Relaxed structures: F-43m YNiSb(110) on Fm-3m LiBr(110)

3 cells of YNiSb(110) on 4 of LiBr(110), with [1-1-2] along [1-10]; the film is strained by −0.4% and −0.4% in the plane and +0.4% along its normal. The learned potential PET-MAD placed the film on the substrate, for up to three pairs of terminations. DFT then relaxed up to 6 Å on each side of the interface, with the rest of the substrate held and the rest of the film rigid, and the same atoms of each slab alone.

The interface (40 Br, 40 Li, 30 Ni, 30 Sb and 30 Y atoms), relaxed in r2SCAN+rVV10:
170
Lattice="7.6956 0 0 0 10.8832 0 0 0 53.76" pbc="T T F"
Br 1.933 5.436 6.615
Br 5.78 5.436 6.615
Br 1.933 10.878 6.615
Br 5.78 10.878 6.615
Li 1.927 2.721 6.989
Li 5.775 2.721 6.989
Li 1.927 8.163 6.989
Li 5.775 8.163 6.989
Li 0.011 0.007 8.387
Li 3.859 0.007 8.387
Li 0.011 5.448 8.387
Li 3.859 5.448 8.387
Br 0.003 2.724 8.614
Br 3.851 2.724 8.614
Br 0.003 8.165 8.614
Br 3.851 8.165 8.614
Br 1.923 5.437 10.498
Br 5.771 5.437 10.498
Br 1.923 10.878 10.498
Br 5.771 10.878 10.498
Li 1.925 2.723 10.585
Li 5.773 2.723 10.585
Li 1.925 8.165 10.585
Li 5.773 8.165 10.585
Li 0 0 12.408
Li 3.848 0 12.408
Br 0 2.721 12.408
Br 3.848 2.721 12.408
Li 0 5.442 12.408
Li 3.848 5.442 12.408
Br 0 8.162 12.408
Br 3.848 8.162 12.408
Br 1.924 0 14.332
Br 5.772 0 14.332
Li 1.924 2.721 14.332
Li 5.772 2.721 14.332
Br 1.924 5.442 14.332
Br 5.772 5.442 14.332
Li 1.924 8.162 14.332
Li 5.772 8.162 14.332
Li 0 0 16.255
Li 3.848 0 16.255
Br 0 2.721 16.255
Br 3.848 2.721 16.255
Li 0 5.442 16.255
Li 3.848 5.442 16.255
Br 0 8.162 16.255
Br 3.848 8.162 16.255
Br 1.924 0 18.179
Br 5.772 0 18.179
Li 1.924 2.721 18.179
Li 5.772 2.721 18.179
Br 1.924 5.442 18.179
Br 5.772 5.442 18.179
Li 1.924 8.162 18.179
Li 5.772 8.162 18.179
Li 3.868 10.854 20.001
Br 7.651 2.681 20.057
Li 7.667 5.43 20.083
Li 3.809 5.481 20.066
Br 0.001 8.129 20.146
Br 3.803 8.201 20.1
Li 0.007 10.799 20.075
Br 3.823 2.628 20.177
Li 5.816 2.765 21.923
Br 1.923 5.247 21.934
Br 5.656 5.42 21.895
Li 1.693 2.694 21.981
Br 5.851 10.826 21.989
Li 1.786 7.866 22.131
Br 1.707 0.106 22.159
Li 5.835 8.015 22.253
Li 3.795 10.375 23.178
Li 7.62 5.34 23.379
Br 3.666 8.094 23.837
Br 7.264 2.978 24.084
Br 0.103 7.691 24.139
Li 7.532 0.339 24.287
Br 4.18 0.891 25.039
Li 4.084 6.253 25.436
Y 5.72 2.406 26.942
Y 3.143 9.649 26.927
Sb 0.555 0.531 27.005
Sb 3.068 4.206 26.952
Y 0.498 6.049 26.987
Sb 5.664 7.839 27.113
Ni 3.066 1.529 27.175
Ni 0.484 8.766 27.2
Ni 5.593 5.155 27.263
Sb 4.352 0.6 29.212
Ni 6.871 1.53 29.231
Y 1.788 2.403 29.237
Sb 6.939 4.2 29.225
Ni 1.728 5.171 29.226
Sb 1.8 7.845 29.209
Y 4.331 6.024 29.291
Ni 4.286 8.792 29.252
Y 6.912 9.666 29.279
Sb 0.493 0.601 31.489
Ni 3.066 1.497 31.486
Y 5.625 2.4 31.473
Sb 3.049 4.213 31.493
Ni 5.633 5.118 31.503
Y 0.495 6.039 31.472
Sb 5.615 7.853 31.498
Ni 0.503 8.752 31.495
Y 3.055 9.668 31.479
Sb 4.346 0.59 33.718
Ni 6.91 1.497 33.719
Y 1.781 2.402 33.719
Sb 6.911 4.217 33.718
Ni 1.779 5.125 33.719
Y 4.346 6.03 33.719
Sb 1.781 7.845 33.718
Ni 4.345 8.752 33.719
Y 6.912 9.657 33.719
Sb 0.498 0.59 35.958
Ni 3.062 1.497 35.96
Y 5.629 2.402 35.96
Sb 3.063 4.217 35.958
Ni 5.627 5.125 35.96
Y 0.499 6.03 35.96
Sb 5.629 7.845 35.958
Ni 0.497 8.752 35.96
Y 3.064 9.657 35.96
Sb 4.346 0.59 38.199
Ni 6.91 1.497 38.2
Y 1.781 2.402 38.2
Sb 6.911 4.217 38.199
Ni 1.779 5.125 38.2
Y 4.346 6.03 38.2
Sb 1.781 7.845 38.199
Ni 4.345 8.752 38.2
Y 6.912 9.657 38.2
Sb 0.498 0.59 40.44
Ni 3.062 1.497 40.441
Y 5.629 2.402 40.441
Sb 3.063 4.217 40.44
Ni 5.627 5.125 40.441
Y 0.499 6.03 40.441
Sb 5.629 7.845 40.44
Ni 0.497 8.752 40.441
Y 3.064 9.657 40.441
Sb 4.346 0.59 42.681
Ni 6.91 1.497 42.682
Y 1.781 2.402 42.682
Sb 6.911 4.217 42.681
Ni 1.779 5.125 42.682
Y 4.346 6.03 42.682
Sb 1.781 7.845 42.681
Ni 4.345 8.752 42.682
Y 6.912 9.657 42.682
Sb 0.507 0.582 44.933
Ni 3.042 1.509 44.919
Y 5.625 2.404 44.913
Sb 3.072 4.21 44.933
Ni 5.608 5.137 44.919
Y 0.495 6.032 44.913
Sb 5.638 7.837 44.933
Ni 0.477 8.765 44.919
Y 3.06 9.66 44.913
Ni 6.858 1.529 46.977
Ni 1.728 5.156 46.977
Ni 4.293 8.784 46.977
Sb 4.391 0.553 47.226
Y 1.817 2.375 47.174
Sb 6.957 4.181 47.226
Y 4.383 6.003 47.174
Sb 1.826 7.808 47.226
Y 6.948 9.631 47.174

The strained slab of F-43m YNiSb(110) alone (30 Ni, 30 Sb and 30 Y atoms), relaxed in r2SCAN+rVV10:
90
Lattice="7.6956 0 0 0 10.8832 0 0 0 33.6" pbc="T T F"
Sb 0.434 0.497 6.652
Y 5.554 2.317 6.733
Sb 3 4.125 6.652
Y 0.423 5.945 6.733
Sb 5.565 7.752 6.652
Y 2.989 9.573 6.733
Ni 2.944 1.442 6.935
Ni 5.509 5.07 6.935
Ni 0.379 8.698 6.935
Sb 4.267 0.507 8.943
Sb 6.832 4.135 8.943
Sb 1.701 7.763 8.943
Ni 6.766 1.466 8.961
Y 1.688 2.333 8.959
Ni 1.635 5.093 8.961
Y 4.253 5.96 8.959
Ni 4.2 8.721 8.961
Y 6.818 9.588 8.959
Sb 0.398 0.523 11.201
Ni 2.974 1.425 11.208
Y 5.531 2.337 11.193
Sb 2.963 4.151 11.201
Ni 5.54 5.053 11.208
Y 0.401 5.965 11.193
Sb 5.529 7.779 11.201
Ni 0.409 8.681 11.208
Y 2.966 9.593 11.193
Sb 4.254 0.52 13.431
Ni 6.818 1.427 13.432
Y 1.689 2.332 13.432
Sb 6.819 4.148 13.431
Ni 1.687 5.055 13.432
Y 4.254 5.96 13.432
Sb 1.689 7.775 13.431
Ni 4.252 8.683 13.432
Y 6.82 9.588 13.432
Sb 0.406 0.52 15.671
Ni 2.97 1.427 15.672
Y 5.537 2.332 15.672
Sb 2.971 4.148 15.671
Ni 5.535 5.055 15.672
Y 0.407 5.96 15.672
Sb 5.537 7.775 15.671
Ni 0.405 8.683 15.672
Y 2.972 9.588 15.672
Sb 4.254 0.52 17.912
Ni 6.818 1.427 17.913
Y 1.689 2.332 17.913
Sb 6.819 4.148 17.912
Ni 1.687 5.055 17.913
Y 4.254 5.96 17.913
Sb 1.689 7.775 17.912
Ni 4.252 8.683 17.913
Y 6.82 9.588 17.913
Sb 0.406 0.52 20.153
Ni 2.97 1.427 20.154
Y 5.537 2.332 20.154
Sb 2.971 4.148 20.153
Ni 5.535 5.055 20.154
Y 0.407 5.96 20.154
Sb 5.537 7.775 20.153
Ni 0.405 8.683 20.154
Y 2.972 9.588 20.154
Sb 4.254 0.52 22.393
Ni 6.818 1.427 22.395
Y 1.689 2.332 22.395
Sb 6.819 4.148 22.393
Ni 1.687 5.055 22.395
Y 4.254 5.96 22.395
Sb 1.689 7.775 22.393
Ni 4.252 8.683 22.395
Y 6.82 9.588 22.395
Sb 0.415 0.512 24.646
Ni 2.95 1.44 24.631
Y 5.533 2.335 24.626
Sb 2.98 4.14 24.646
Ni 5.516 5.068 24.631
Y 0.402 5.962 24.626
Sb 5.545 7.768 24.646
Ni 0.385 8.695 24.631
Y 2.968 9.59 24.626
Ni 6.766 1.459 26.69
Ni 1.636 5.087 26.69
Ni 4.201 8.714 26.69
Sb 4.299 0.483 26.939
Y 1.725 2.306 26.887
Sb 6.864 4.111 26.939
Y 4.291 5.933 26.887
Sb 1.734 7.739 26.939
Y 6.856 9.561 26.887
